Relaxed crystal structures

Sb2TeSe2 (R-3m), relaxed in optB86b-vdW:
{"group": "R-3m", "cell": {"a": 4.142, "c": 29.138}, "sites": [["Sb", "6c", 0, 0, 0.4043], ["Te", "3a", 0, 0, 0], ["Se", "6c", 0, 0, 0.2103]]}

Sb2TeS2 (R-3m), relaxed in optB86b-vdW:
{"group": "R-3m", "cell": {"a": 4.044, "c": 28.576}, "sites": [["Sb", "6c", 0, 0, 0.4074], ["Te", "3a", 0, 0, 0], ["S", "6c", 0, 0, 0.2116]]}

Sn2SeBr2 (R-3m), relaxed in optB86b-vdW:
{"group": "R-3m", "cell": {"a": 4.275, "c": 29.529}, "sites": [["Sn", "6c", 0, 0, 0.3926], ["Se", "3a", 0, 0, 0], ["Br", "6c", 0, 0, 0.2163]]}

As2TeSe2 (R-3m), relaxed in optB86b-vdW:
{"group": "R-3m", "cell": {"a": 3.901, "c": 27.915}, "sites": [["As", "6c", 0, 0, 0.4025], ["Te", "3a", 0, 0, 0], ["Se", "6c", 0, 0, 0.2129]]}

As2TeSe2 (P21/m), relaxed in optB86b-vdW:
{"group": "P2_1/m", "cell": {"a": 6.815, "b": 3.889, "c": 9.676, "beta": 102.65}, "sites": [["As", "2e", 0.1247, 0.25, 0.1826], ["As", "2e", 0.3355, 0.25, 0.7636], ["Te", "2e", 0.7471, 0.25, 0.0023], ["Se", "2e", 0.5369, 0.25, 0.3693], ["Se", "2e", 0.9743, 0.25, 0.6449]]}
